Relaxed surfaces of PtNiSi2 (P21/m)

Miller indices refer to the conventional cell with roughly a = 5.4 Å, b = 3.5 Å, c = 5.8 Å, beta = 90.5°. A slab's termination, or an adsorbate's site, needn't be the most stable one. Unless it was free, the lattice is the bulk crystal's, which may come from another functional.

A (11-1) slab with H2O added as an adsorbate (H2Ni8OPt8Si16), relaxed in r2SCAN with the first 16 atoms held:
35
Lattice="6.3431 0 0 -1.9457 6.5351 0 0 0 24.3891" pbc="T T F"
Ni 2.309 4.26 6.542
Si 0.17 3.775 6.663
Si 2.295 6.419 6.823
Pt 4.71 5.335 7.031
Si 1.921 0.603 7.055
Pt -0.456 1.55 7.159
Si 3.997 3.012 7.349
Ni 1.744 2.597 8.271
Ni 0.718 5.257 8.499
Si 4.837 4.949 9.343
Pt 2.945 6.471 9.497
Si 2.447 0.77 9.603
Si 0.036 1.852 9.621
Pt 3.957 2.697 9.806
Si 2.087 4.225 9.988
Ni -0.163 3.866 10.815
Ni -1.193 6.533 11.084
Si 2.91 6.17 11.899
Pt 3 1.167 12.068
Si 0.563 2.018 12.264
Si 4.499 3.105 12.304
Pt 2.055 3.921 12.392
Si 0.153 5.449 12.541
Ni 4.243 5.165 13.448
Ni 5.216 1.258 13.628
Si 2.992 0.836 14.499
Pt 1.102 2.322 14.731
Si 5.039 3.255 14.856
Pt 0.306 5.052 14.853
Si 2.705 4.049 15.017
Si 0.479 0.108 15.219
Ni 2.732 6.202 15.525
H 3.283 0.106 17.546
O 4.244 0.199 17.509
H 4.414 1.146 17.593

A (11-1) slab with NH3 added as an adsorbate (H3NNi8Pt8Si16), relaxed in r2SCAN with the first 16 atoms held:
36
Lattice="6.3431 0 0 -1.9457 6.5351 0 0 0 24.3891" pbc="T T F"
Ni 2.309 4.26 6.542
Si 0.17 3.775 6.663
Si 2.295 6.419 6.823
Pt 4.71 5.335 7.031
Si 1.921 0.603 7.055
Pt -0.456 1.55 7.159
Si 3.997 3.012 7.349
Ni 1.744 2.597 8.271
Ni 0.718 5.257 8.499
Si 4.837 4.949 9.343
Pt 2.945 6.471 9.497
Si 2.447 0.77 9.603
Si 0.036 1.852 9.621
Pt 3.957 2.697 9.806
Si 2.087 4.225 9.988
Ni -0.163 3.866 10.815
Ni 0.755 0.001 11.085
Si 2.909 6.173 11.899
Pt 3.003 1.172 12.076
Si 0.565 2.021 12.257
Si 4.502 3.11 12.31
Pt 2.057 3.92 12.388
Si 0.159 5.454 12.537
Ni 4.236 5.173 13.455
Ni 5.229 1.256 13.626
Si 3.015 0.834 14.513
Pt 1.119 2.32 14.732
Pt 0.32 5.042 14.843
Si 5.054 3.25 14.857
Si 2.724 4.047 15.01
Si 0.501 0.104 15.204
Ni 2.762 6.207 15.536
N 4.375 0.091 17.472
H 4.644 1.049 17.674
H 1.437 6.525 17.656
H 2.938 6.014 18.097
